Relaxed surfaces of Ag8ZnAl7O16 (R-3m)

Miller indices refer to the conventional cell with roughly a = 5.8 Å, c = 36.5 Å. A slab's termination, or an adsorbate's site, needn't be the most stable one. Unless it was free, the lattice is the bulk crystal's, which may come from another functional.

A (01-12) slab (16 Ag, 14 Al, 32 O and 2 Zn atoms), relaxed in RPBE with the first 32 atoms held:
64
Lattice="5.9451 0 0 0 12.8988 0 0 0 23.0288" pbc="T T F"
O 0 5.547 9.723
O 2.973 5.545 9.721
O 0 12.03 9.731
O 2.973 12.002 9.828
Ag 0 1.175 10.295
Ag 2.973 1.163 10.31
Al 1.486 4.394 10.293
Al 4.459 4.394 10.293
Ag 0 7.626 10.276
Ag 2.973 7.613 10.292
Al 1.486 10.844 10.293
Al 4.459 10.844 10.293
O 0 9.685 10.758
O 0 3.243 10.866
O 2.973 3.242 10.864
O 2.973 9.657 10.856
O 1.485 4.862 12.202
O 4.46 4.862 12.202
O 1.574 11.358 12.163
O 4.371 11.358 12.163
Ag 1.502 0.485 12.765
Ag 4.443 0.485 12.765
Al 0 3.709 12.775
Al 2.973 3.709 12.775
Ag 1.502 6.934 12.784
Ag 4.443 6.934 12.784
Zn 0 10.159 12.775
Al 2.973 10.159 12.775
O 1.485 2.556 13.347
O 4.46 2.556 13.347
O 1.574 8.959 13.387
O 4.371 8.959 13.387
O 1.37 12.717 7.184
O 4.575 12.717 7.184
O 1.487 6.191 7.27
O 4.458 6.191 7.27
Ag 1.453 1.86 7.667
Ag 4.493 1.86 7.667
Ag 1.458 8.312 7.673
Ag 4.487 8.312 7.673
Zn 2.973 11.68 7.752
Al 0 5.253 7.902
Al 2.973 5.251 7.901
Al 0 11.705 7.905
O 1.488 3.938 8.29
O 4.457 3.938 8.29
O 1.401 10.378 8.26
O 4.544 10.378 8.26
O 0 4.136 14.777
O 2.973 4.166 14.794
O 2.973 10.627 14.809
Al 1.486 2.838 15.167
Al 4.459 2.838 15.167
Al 1.479 9.289 15.214
Al 4.466 9.289 15.214
Ag 0 6.187 15.342
O 0 10.551 15.273
Ag 2.973 6.271 15.44
Ag 2.973 12.685 15.393
Ag 0 12.661 15.559
O 0 8.219 15.726
O 0 1.9 15.802
O 2.973 1.901 15.794
O 2.973 8.383 15.896

A (01-12) slab (16 Ag, 14 Al, 32 O and 2 Zn atoms), relaxed in RPBE with the first 32 atoms held:
64
Lattice="5.9451 0 0 0 12.8988 0 0 0 23.0288" pbc="T T F"
O 1.37 12.717 5.934
O 4.575 12.717 5.934
O 1.487 6.191 6.021
O 4.458 6.191 6.021
Ag 1.453 1.86 6.417
Ag 4.493 1.86 6.417
Ag 1.458 8.313 6.422
Ag 4.487 8.313 6.422
Zn 2.973 11.68 6.502
Al 0 5.253 6.652
Al 2.973 5.251 6.651
Al 0 11.705 6.655
O 1.488 3.938 7.04
O 4.457 3.938 7.04
O 1.401 10.379 7.01
O 4.544 10.379 7.01
O 0 5.547 8.473
O 2.973 5.545 8.471
O 0 12.03 8.481
O 2.973 12.002 8.578
Ag 0 1.175 9.045
Al 1.486 4.394 9.043
Al 4.459 4.394 9.043
Ag 0 7.626 9.026
Ag 2.973 7.613 9.042
Al 1.486 10.844 9.043
Al 4.459 10.844 9.043
Ag 2.973 1.163 9.06
O 0 9.685 9.508
O 0 3.243 9.616
O 2.973 3.242 9.614
O 2.973 9.657 9.606
O 1.484 4.871 10.95
O 4.461 4.871 10.95
O 1.568 11.329 10.959
O 4.377 11.329 10.959
Ag 1.497 0.442 11.541
Ag 4.448 0.442 11.541
Al 0 3.723 11.492
Al 2.973 3.734 11.499
Zn 0 10.131 11.54
Ag 1.5 6.924 11.576
Ag 4.445 6.924 11.576
Al 2.973 10.169 11.564
O 1.488 2.547 11.982
O 4.457 2.547 11.982
O 1.579 8.969 12.15
O 4.366 8.969 12.15
O 0 4.099 13.471
O 2.973 4.135 13.481
O 2.973 10.602 13.599
Al 1.486 2.799 13.82
Al 4.46 2.799 13.82
Al 1.478 9.258 13.987
Al 4.467 9.258 13.987
Ag 0 6.141 14.087
O 0 10.509 14.083
Ag 2.973 12.655 14.142
Ag 2.973 6.233 14.186
Ag 0 12.617 14.295
O 0 1.855 14.451
O 2.973 1.871 14.459
O 0 8.172 14.474
O 2.973 8.346 14.657

A (01-12) slab (16 Ag, 14 Al, 32 O and 2 Zn atoms), relaxed in RPBE with the first 32 atoms held:
64
Lattice="5.9451 0 0 0 12.8988 0 0 0 23.0288" pbc="T T F"
O 2.973 8.383 5.883
O 0 1.899 5.977
O 2.973 1.9 5.985
O 0 8.218 6.053
Ag 0 12.66 6.22
Ag 2.973 6.271 6.339
Ag 0 6.187 6.437
Ag 2.973 12.685 6.386
O 0 10.55 6.506
Al 1.486 2.838 6.612
Al 4.459 2.838 6.612
Al 1.479 9.289 6.565
Al 4.466 9.289 6.565
O 0 4.136 7.001
O 2.973 4.166 6.985
O 2.973 10.627 6.969
O 1.485 2.556 8.431
O 4.46 2.556 8.431
O 1.574 8.959 8.392
O 4.371 8.959 8.392
Ag 1.502 0.485 9.013
Ag 4.443 0.485 9.013
Al 0 3.709 9.004
Al 2.973 3.709 9.004
Ag 1.502 6.934 8.995
Ag 4.443 6.934 8.995
Zn 0 10.159 9.004
Al 2.973 10.159 9.004
O 1.485 4.862 9.577
O 4.46 4.862 9.577
O 1.574 11.358 9.616
O 4.371 11.358 9.616
O 0 3.249 10.908
O 2.973 3.237 10.914
O 2.973 9.685 10.966
O 0 9.732 11.127
Ag 0 1.214 11.509
Ag 2.973 1.175 11.525
Al 1.488 4.384 11.457
Al 4.457 4.384 11.457
Ag 0 7.679 11.516
Ag 2.973 7.658 11.505
Al 1.499 10.876 11.512
Al 4.446 10.876 11.512
O 0 5.568 11.933
O 2.973 5.562 11.937
O 2.973 12.008 11.955
O 0 12.062 12.003
O 1.488 4 13.432
O 4.457 4 13.432
O 1.402 10.454 13.554
O 4.543 10.454 13.554
Al 0 5.324 13.775
Al 2.973 5.32 13.779
Al 0 11.777 13.859
Ag 1.452 1.936 14.1
Ag 4.493 1.936 14.1
Ag 1.456 8.386 14.09
Ag 4.489 8.386 14.09
Zn 2.973 11.746 14.05
O 1.488 6.26 14.407
O 4.457 6.26 14.407
O 1.368 12.797 14.574
O 4.577 12.797 14.574

A (01-12) slab with O added as an adsorbate (32 Ag, 28 Al, 65 O and 4 Zn atoms), relaxed in RPBE with the first 64 atoms held:
129
Lattice="11.8902 0 0 0 12.8988 0 0 0 23.0288" pbc="T T F"
O 2.973 8.383 5.883
O 8.918 8.383 5.883
O 0 1.899 5.977
O 2.973 1.9 5.985
O 5.945 1.899 5.977
O 8.918 1.9 5.985
O 0 8.218 6.053
O 5.945 8.218 6.053
Ag 0 12.66 6.22
Ag 5.945 12.66 6.22
Ag 2.973 6.271 6.339
Ag 8.918 6.271 6.339
Ag 0 6.187 6.437
Ag 5.945 6.187 6.437
Ag 2.973 12.685 6.386
Ag 8.918 12.685 6.386
O 0 10.55 6.506
O 5.945 10.55 6.506
Al 1.486 2.838 6.612
Al 4.459 2.838 6.612
Al 7.431 2.838 6.612
Al 10.404 2.838 6.612
Al 1.479 9.289 6.565
Al 4.466 9.289 6.565
Al 7.424 9.289 6.565
Al 10.411 9.289 6.565
O 0 4.136 7.001
O 5.945 4.136 7.001
O 2.973 4.166 6.985
O 8.918 4.166 6.985
O 2.973 10.627 6.969
O 8.918 10.627 6.969
O 1.485 2.556 8.431
O 4.46 2.556 8.431
O 7.43 2.556 8.431
O 10.405 2.556 8.431
O 1.574 8.959 8.392
O 4.371 8.959 8.392
O 7.519 8.959 8.392
O 10.316 8.959 8.392
Ag 1.502 0.485 9.013
Ag 4.443 0.485 9.013
Ag 7.447 0.485 9.013
Ag 10.388 0.485 9.013
Al 0 3.709 9.004
Al 2.973 3.709 9.004
Al 5.945 3.709 9.004
Al 8.918 3.709 9.004
Ag 1.502 6.934 8.995
Ag 4.443 6.934 8.995
Ag 7.447 6.934 8.995
Ag 10.388 6.934 8.995
Zn 0 10.159 9.004
Al 2.973 10.159 9.004
Zn 5.945 10.159 9.004
Al 8.918 10.159 9.004
O 1.485 4.862 9.577
O 4.46 4.862 9.577
O 7.43 4.862 9.577
O 10.405 4.862 9.577
O 1.574 11.358 9.616
O 4.371 11.358 9.616
O 7.519 11.358 9.616
O 10.316 11.358 9.616
O -0.001 3.244 10.907
O 2.973 3.234 10.915
O 5.942 3.245 10.91
O 8.918 3.231 10.911
O 2.971 9.69 10.962
O 8.922 9.676 10.956
O 5.949 9.741 11.113
O 11.888 9.724 11.114
Al 4.456 4.389 11.444
Ag 0.002 1.208 11.508
Ag 8.912 1.17 11.527
Al 1.486 4.376 11.457
Al 7.432 4.375 11.457
Al 10.401 4.377 11.455
Ag 8.921 7.648 11.504
Ag 2.968 7.663 11.502
Ag 5.949 7.686 11.512
Ag 11.887 7.669 11.514
Al 1.494 10.868 11.502
Al 4.447 10.871 11.512
Al 7.457 10.857 11.504
Al 10.392 10.866 11.511
Ag 2.979 1.175 11.556
Ag 5.93 1.215 11.556
O 8.918 5.549 11.945
O 2.963 5.568 11.933
O 5.951 5.575 11.929
O 11.889 5.556 11.942
O 2.982 12.005 11.996
O 8.914 12 11.957
O 0.006 12.055 12.001
O 5.922 12.061 12.065
O 1.494 3.978 13.431
O 4.454 4.034 13.392
O 7.423 3.98 13.425
O 10.403 3.983 13.438
O 1.366 10.399 13.533
O 4.543 10.418 13.509
O 7.381 10.376 13.524
O 10.489 10.447 13.546
Al 2.967 5.327 13.772
Al 5.948 5.326 13.769
Al 8.92 5.296 13.785
Al 11.885 5.304 13.781
Al 6.028 11.614 13.877
Al 11.889 11.761 13.854
Zn 8.933 11.759 14.048
Ag 1.472 1.902 14.107
Ag 7.362 1.906 14.097
Ag 10.453 1.926 14.103
Ag 1.44 8.346 14.096
Ag 7.423 8.329 14.095
Ag 4.485 8.359 14.103
Ag 10.43 8.375 14.088
Zn 2.922 11.585 14.065
Ag 4.45 2.206 14.428
O 1.481 6.232 14.423
O 4.456 6.248 14.424
O 7.437 6.224 14.43
O 10.4 6.244 14.411
O 1.409 12.748 14.555
O 7.284 12.755 14.564
O 10.551 12.799 14.582
O 4.59 12.269 15.063
O 4.556 0.609 15.715

A (01-12) slab with O added as an adsorbate (32 Ag, 28 Al, 65 O and 4 Zn atoms), relaxed in RPBE with the first 64 atoms held:
129
Lattice="11.8902 0 0 0 12.8988 0 0 0 23.0288" pbc="T T F"
O 1.37 12.717 5.934
O 4.575 12.717 5.934
O 7.316 12.717 5.934
O 10.52 12.717 5.934
O 1.487 6.191 6.021
O 4.458 6.191 6.021
O 7.432 6.191 6.021
O 10.403 6.191 6.021
Ag 1.453 1.86 6.417
Ag 4.493 1.86 6.417
Ag 7.398 1.86 6.417
Ag 10.438 1.86 6.417
Ag 1.458 8.313 6.422
Ag 4.487 8.313 6.422
Ag 7.403 8.313 6.422
Ag 10.432 8.313 6.422
Zn 2.973 11.68 6.502
Zn 8.918 11.68 6.502
Al 0 5.253 6.652
Al 2.973 5.251 6.651
Al 5.945 5.253 6.652
Al 8.918 5.251 6.651
Al 0 11.705 6.655
Al 5.945 11.705 6.655
O 1.488 3.938 7.04
O 4.457 3.938 7.04
O 7.433 3.938 7.04
O 10.402 3.938 7.04
O 1.401 10.379 7.01
O 4.544 10.379 7.01
O 7.347 10.379 7.01
O 10.489 10.379 7.01
O 0 5.547 8.473
O 2.973 5.545 8.471
O 5.945 5.547 8.473
O 8.918 5.545 8.471
O 0 12.03 8.481
O 5.945 12.03 8.481
O 2.973 12.002 8.578
O 8.918 12.002 8.578
Ag 0 1.175 9.045
Ag 5.945 1.175 9.045
Al 1.486 4.394 9.043
Al 4.459 4.394 9.043
Al 7.431 4.394 9.043
Al 10.404 4.394 9.043
Ag 0 7.626 9.026
Ag 2.973 7.613 9.042
Ag 5.945 7.626 9.026
Ag 8.918 7.613 9.042
Al 1.486 10.844 9.043
Al 4.459 10.844 9.043
Al 7.431 10.844 9.043
Al 10.404 10.844 9.043
Ag 2.973 1.163 9.06
Ag 8.918 1.163 9.06
O 0 9.685 9.508
O 5.945 9.685 9.508
O 0 3.243 9.616
O 2.973 3.242 9.614
O 5.945 3.243 9.616
O 8.918 3.242 9.614
O 2.973 9.657 9.606
O 8.918 9.657 9.606
O 4.47 4.875 10.94
O 7.434 4.87 10.942
O 10.4 4.874 10.939
O 4.382 11.326 10.949
O 1.558 11.356 10.949
O 1.493 4.887 10.96
O 7.505 11.319 10.96
O 10.316 11.327 10.96
Ag 4.459 0.437 11.525
Ag 7.446 0.428 11.532
Ag 10.39 0.436 11.536
Al 2.986 3.725 11.466
Al 5.964 3.723 11.487
Al 8.918 3.725 11.488
Al 11.879 3.748 11.52
Zn 5.929 10.105 11.532
Zn 11.888 10.134 11.531
Ag 1.495 0.491 11.577
Ag 1.499 6.941 11.612
Ag 4.428 6.927 11.604
Ag 7.429 6.92 11.58
Ag 10.379 6.929 11.571
Al 2.96 10.204 11.58
Al 8.908 10.167 11.568
O 4.478 2.541 11.966
O 7.444 2.526 11.96
O 10.398 2.528 11.973
O 1.515 2.641 12.099
O 1.573 8.992 12.192
O 4.334 8.974 12.195
O 7.507 8.967 12.16
O 10.303 8.976 12.157
O 11.747 4.124 13.448
O 3.389 4.288 13.403
O 6.014 4.074 13.454
O 8.893 4.129 13.46
O 2.957 10.696 13.528
O 8.904 10.601 13.604
Al 4.529 2.749 13.812
Al 7.444 2.798 13.802
Al 10.363 2.823 13.816
Al 1.392 2.828 13.961
Al 7.396 9.244 13.998
Al 4.46 9.316 14.022
Al 10.384 9.277 13.993
Al 1.446 9.363 14.015
Ag 5.91 6.125 14.085
Ag 11.807 6.174 14.074
O 5.941 10.511 14.126
O 11.857 10.556 14.11
Ag 2.972 12.725 14.088
Ag 8.909 12.655 14.142
Ag 8.88 6.23 14.177
Ag 5.956 12.607 14.315
Ag 11.861 12.656 14.338
O 2.983 1.924 14.424
O 5.978 1.828 14.456
O 8.907 1.868 14.458
O 11.829 1.889 14.535
O 2.328 4.426 14.468
O 5.904 8.163 14.477
O 11.875 8.216 14.486
O 8.895 8.344 14.661
O 2.939 8.611 14.838
Ag 2.689 6.529 14.877

A (01-12) slab with O added as an adsorbate (32 Ag, 28 Al, 65 O and 4 Zn atoms), relaxed in RPBE with the first 64 atoms held:
129
Lattice="11.8902 0 0 0 12.8988 0 0 0 23.0288" pbc="T T F"
O 1.37 12.717 5.934
O 4.575 12.717 5.934
O 7.316 12.717 5.934
O 10.52 12.717 5.934
O 1.487 6.191 6.021
O 4.458 6.191 6.021
O 7.432 6.191 6.021
O 10.403 6.191 6.021
Ag 1.453 1.86 6.417
Ag 4.493 1.86 6.417
Ag 7.398 1.86 6.417
Ag 10.438 1.86 6.417
Ag 1.458 8.313 6.422
Ag 4.487 8.313 6.422
Ag 7.403 8.313 6.422
Ag 10.432 8.313 6.422
Zn 2.973 11.68 6.502
Zn 8.918 11.68 6.502
Al 0 5.253 6.652
Al 2.973 5.251 6.651
Al 5.945 5.253 6.652
Al 8.918 5.251 6.651
Al 0 11.705 6.655
Al 5.945 11.705 6.655
O 1.488 3.938 7.04
O 4.457 3.938 7.04
O 7.433 3.938 7.04
O 10.402 3.938 7.04
O 1.401 10.379 7.01
O 4.544 10.379 7.01
O 7.347 10.379 7.01
O 10.489 10.379 7.01
O 0 5.547 8.473
O 2.973 5.545 8.471
O 5.945 5.547 8.473
O 8.918 5.545 8.471
O 0 12.03 8.481
O 5.945 12.03 8.481
O 2.973 12.002 8.578
O 8.918 12.002 8.578
Ag 0 1.175 9.045
Ag 5.945 1.175 9.045
Al 1.486 4.394 9.043
Al 4.459 4.394 9.043
Al 7.431 4.394 9.043
Al 10.404 4.394 9.043
Ag 0 7.626 9.026
Ag 2.973 7.613 9.042
Ag 5.945 7.626 9.026
Ag 8.918 7.613 9.042
Al 1.486 10.844 9.043
Al 4.459 10.844 9.043
Al 7.431 10.844 9.043
Al 10.404 10.844 9.043
Ag 2.973 1.163 9.06
Ag 8.918 1.163 9.06
O 0 9.685 9.508
O 5.945 9.685 9.508
O 0 3.243 9.616
O 2.973 3.242 9.614
O 5.945 3.243 9.616
O 8.918 3.242 9.614
O 2.973 9.657 9.606
O 8.918 9.657 9.606
O 1.487 4.863 10.95
O 4.456 4.883 10.941
O 7.439 4.886 10.938
O 10.412 4.869 10.949
O 1.556 11.325 10.951
O 4.374 11.33 10.978
O 7.504 11.335 10.968
O 10.321 11.331 10.956
Ag 1.504 0.434 11.543
Ag 10.4 0.444 11.533
Al 0.008 3.716 11.49
Al 2.982 3.729 11.492
Al 8.923 3.738 11.491
Al 5.951 3.75 11.492
Zn 5.934 10.08 11.491
Zn 11.879 10.116 11.527
Ag 4.458 0.445 11.56
Ag 7.439 0.45 11.565
Ag 1.489 6.908 11.562
Ag 10.388 6.92 11.569
Ag 4.439 6.954 11.589
Ag 7.444 6.955 11.584
Al 2.948 10.184 11.6
Al 8.917 10.188 11.583
O 1.501 2.541 11.978
O 10.408 2.548 11.98
O 4.479 2.554 11.996
O 7.437 2.564 11.999
O 1.555 8.937 12.13
O 10.295 8.958 12.143
O 4.366 9.017 12.235
O 7.506 9.019 12.213
O 5.95 4.179 13.42
O 0.012 4.08 13.473
O 2.978 4.13 13.48
O 8.93 4.153 13.478
O 2.83 10.579 13.565
O 8.976 10.602 13.596
Al 1.509 2.773 13.817
Al 10.435 2.793 13.817
Al 4.465 2.854 13.83
Al 7.466 2.882 13.827
Ag 5.946 6.213 14.041
Al 1.425 9.248 13.972
Al 10.417 9.257 13.984
Ag 11.879 6.123 14.075
Al 4.33 9.176 14.096
Al 7.508 9.222 14.066
O 11.865 10.496 14.098
Ag 9.005 12.671 14.139
Ag 2.932 6.196 14.186
Ag 8.937 6.226 14.192
Ag 2.979 12.632 14.151
Ag 0.021 12.6 14.294
O 0.023 1.834 14.444
O 5.945 8.262 14.428
O 3.006 1.865 14.452
O 8.942 1.896 14.458
O 11.864 8.15 14.453
O 5.977 2.043 14.556
Ag 6.213 12.869 14.643
O 2.868 8.283 14.691
O 8.962 8.322 14.699
O 6.532 10.749 14.759
O 5.084 10.612 15.031

A (01-12) slab (32 Ag, 28 Al, 64 O and 4 Zn atoms), relaxed in RPBE with the first 64 atoms held:
128
Lattice="11.8902 0 0 0 12.8988 0 0 0 23.0288" pbc="T T F"
O 1.37 12.717 5.934
O 4.575 12.717 5.934
O 7.316 12.717 5.934
O 10.52 12.717 5.934
O 1.487 6.191 6.021
O 4.458 6.191 6.021
O 7.432 6.191 6.021
O 10.403 6.191 6.021
Ag 1.453 1.86 6.417
Ag 4.493 1.86 6.417
Ag 7.398 1.86 6.417
Ag 10.438 1.86 6.417
Ag 1.458 8.313 6.422
Ag 4.487 8.313 6.422
Ag 7.403 8.313 6.422
Ag 10.432 8.313 6.422
Zn 2.973 11.68 6.502
Zn 8.918 11.68 6.502
Al 0 5.253 6.652
Al 2.973 5.251 6.651
Al 5.945 5.253 6.652
Al 8.918 5.251 6.651
Al 0 11.705 6.655
Al 5.945 11.705 6.655
O 1.488 3.938 7.04
O 4.457 3.938 7.04
O 7.433 3.938 7.04
O 10.402 3.938 7.04
O 1.401 10.379 7.01
O 4.544 10.379 7.01
O 7.347 10.379 7.01
O 10.489 10.379 7.01
O 0 5.547 8.473
O 2.973 5.545 8.471
O 5.945 5.547 8.473
O 8.918 5.545 8.471
O 0 12.03 8.481
O 5.945 12.03 8.481
O 2.973 12.002 8.578
O 8.918 12.002 8.578
Ag 0 1.175 9.045
Ag 5.945 1.175 9.045
Al 1.486 4.394 9.043
Al 4.459 4.394 9.043
Al 7.431 4.394 9.043
Al 10.404 4.394 9.043
Ag 0 7.626 9.026
Ag 2.973 7.613 9.042
Ag 5.945 7.626 9.026
Ag 8.918 7.613 9.042
Al 1.486 10.844 9.043
Al 4.459 10.844 9.043
Al 7.431 10.844 9.043
Al 10.404 10.844 9.043
Ag 2.973 1.163 9.06
Ag 8.918 1.163 9.06
O 0 9.685 9.508
O 5.945 9.685 9.508
O 0 3.243 9.616
O 2.973 3.242 9.614
O 5.945 3.243 9.616
O 8.918 3.242 9.614
O 2.973 9.657 9.606
O 8.918 9.657 9.606
O 1.484 4.871 10.95
O 4.461 4.871 10.95
O 7.429 4.871 10.95
O 10.406 4.871 10.95
O 1.567 11.329 10.959
O 4.376 11.329 10.959
O 7.512 11.329 10.958
O 10.322 11.329 10.959
Ag 1.496 0.441 11.542
Ag 4.447 0.441 11.542
Ag 7.442 0.442 11.541
Ag 10.392 0.441 11.542
Al -0.001 3.723 11.493
Al 2.972 3.733 11.499
Al 5.945 3.723 11.493
Al 8.917 3.733 11.499
Zn 5.944 10.133 11.541
Zn 11.889 10.132 11.54
Ag 1.499 6.924 11.577
Ag 4.444 6.923 11.576
Ag 7.444 6.923 11.576
Ag 10.389 6.924 11.577
Al 2.971 10.167 11.562
Al 8.917 10.168 11.562
O 1.487 2.547 11.982
O 4.457 2.547 11.983
O 7.432 2.548 11.983
O 10.402 2.547 11.983
O 1.576 8.969 12.149
O 4.363 8.968 12.147
O 7.523 8.968 12.147
O 10.31 8.97 12.15
O -0.001 4.098 13.472
O 2.971 4.134 13.481
O 5.944 4.099 13.472
O 8.917 4.135 13.481
O 2.971 10.601 13.599
O 8.915 10.601 13.598
Al 1.484 2.797 13.821
Al 4.458 2.798 13.821
Al 7.43 2.798 13.822
Al 10.403 2.798 13.821
Al 1.475 9.258 13.986
Al 4.463 9.26 13.983
Al 7.421 9.26 13.983
Al 10.41 9.259 13.986
Ag 5.943 6.143 14.086
Ag 11.888 6.141 14.086
O 5.943 10.51 14.066
O 11.888 10.509 14.083
Ag 2.97 12.654 14.143
Ag 8.917 12.655 14.143
Ag 2.971 6.233 14.185
Ag 8.915 6.234 14.185
Ag 5.943 12.619 14.289
Ag 11.889 12.617 14.295
O -0.001 1.854 14.452
O 2.971 1.871 14.46
O 5.944 1.855 14.453
O 8.917 1.871 14.461
O 5.942 8.175 14.474
O 11.887 8.171 14.473
O 2.97 8.345 14.654
O 8.914 8.346 14.655

A (01-12) slab with O2H added as an adsorbate (32 Ag, 28 Al, 1 H, 66 O and 4 Zn atoms), relaxed in RPBE with the first 64 atoms held:
131
Lattice="11.8902 0 0 0 12.8988 0 0 0 23.0288" pbc="T T F"
O 2.973 8.383 5.883
O 8.918 8.383 5.883
O 0 1.899 5.977
O 2.973 1.9 5.985
O 5.945 1.899 5.977
O 8.918 1.9 5.985
O 0 8.218 6.053
O 5.945 8.218 6.053
Ag 0 12.66 6.22
Ag 5.945 12.66 6.22
Ag 2.973 6.271 6.339
Ag 8.918 6.271 6.339
Ag 0 6.187 6.437
Ag 5.945 6.187 6.437
Ag 2.973 12.685 6.386
Ag 8.918 12.685 6.386
O 0 10.55 6.506
O 5.945 10.55 6.506
Al 1.486 2.838 6.612
Al 4.459 2.838 6.612
Al 7.431 2.838 6.612
Al 10.404 2.838 6.612
Al 1.479 9.289 6.565
Al 4.466 9.289 6.565
Al 7.424 9.289 6.565
Al 10.411 9.289 6.565
O 0 4.136 7.001
O 5.945 4.136 7.001
O 2.973 4.166 6.985
O 8.918 4.166 6.985
O 2.973 10.627 6.969
O 8.918 10.627 6.969
O 1.485 2.556 8.431
O 4.46 2.556 8.431
O 7.43 2.556 8.431
O 10.405 2.556 8.431
O 1.574 8.959 8.392
O 4.371 8.959 8.392
O 7.519 8.959 8.392
O 10.316 8.959 8.392
Ag 1.502 0.485 9.013
Ag 4.443 0.485 9.013
Ag 7.447 0.485 9.013
Ag 10.388 0.485 9.013
Al 0 3.709 9.004
Al 2.973 3.709 9.004
Al 5.945 3.709 9.004
Al 8.918 3.709 9.004
Ag 1.502 6.934 8.995
Ag 4.443 6.934 8.995
Ag 7.447 6.934 8.995
Ag 10.388 6.934 8.995
Zn 0 10.159 9.004
Al 2.973 10.159 9.004
Zn 5.945 10.159 9.004
Al 8.918 10.159 9.004
O 1.485 4.862 9.577
O 4.46 4.862 9.577
O 7.43 4.862 9.577
O 10.405 4.862 9.577
O 1.574 11.358 9.616
O 4.371 11.358 9.616
O 7.519 11.358 9.616
O 10.316 11.358 9.616
O 2.972 3.236 10.911
O 8.918 3.235 10.908
O 11.888 3.249 10.902
O 5.949 3.251 10.901
O 2.972 9.671 10.968
O 8.917 9.687 10.966
O 5.945 9.734 11.126
O 11.889 9.734 11.126
Al 7.435 4.385 11.449
Ag 0.001 1.219 11.509
Ag 2.971 1.179 11.53
Ag 5.943 1.22 11.509
Ag 8.918 1.177 11.522
Al 1.494 4.391 11.476
Al 4.451 4.389 11.474
Al 10.403 4.385 11.451
Ag 2.972 7.629 11.533
Ag 5.948 7.683 11.51
Ag 8.918 7.66 11.5
Ag 11.886 7.679 11.507
Al 1.501 10.874 11.511
Al 4.443 10.873 11.511
Al 7.443 10.879 11.512
Al 10.391 10.88 11.51
O 5.956 5.582 11.922
O 8.916 5.565 11.924
O 11.875 5.573 11.915
O 2.979 5.539 12.012
O 2.972 12.008 11.95
O 8.917 12.011 11.953
O 5.944 12.065 11.999
O 11.889 12.065 11.999
O 1.433 3.984 13.408
O 4.521 3.984 13.393
O 7.446 4 13.42
O 10.389 4.005 13.424
O 1.402 10.461 13.545
O 4.541 10.457 13.55
O 7.347 10.457 13.553
O 10.487 10.459 13.555
Al 5.966 5.31 13.755
Al 8.92 5.32 13.768
Al 11.879 5.332 13.759
Al 2.95 5.202 13.935
Al 5.943 11.781 13.856
Al 11.889 11.782 13.855
Ag 1.44 8.396 14.05
Zn 2.971 11.75 14.048
Zn 8.916 11.748 14.048
Ag 1.43 1.937 14.114
Ag 4.508 1.945 14.109
Ag 7.4 1.939 14.095
Ag 10.432 1.945 14.095
Ag 4.503 8.388 14.084
Ag 7.408 8.385 14.085
Ag 10.43 8.389 14.087
O 1.451 6.305 14.345
O 4.503 6.261 14.447
O 7.441 6.26 14.396
O 10.392 6.268 14.392
O 1.365 12.795 14.573
O 4.575 12.801 14.568
O 7.312 12.802 14.567
O 10.519 12.807 14.563
O 2.912 4.38 15.718
H 4.192 5.713 16.026
O 3.735 5.038 16.635
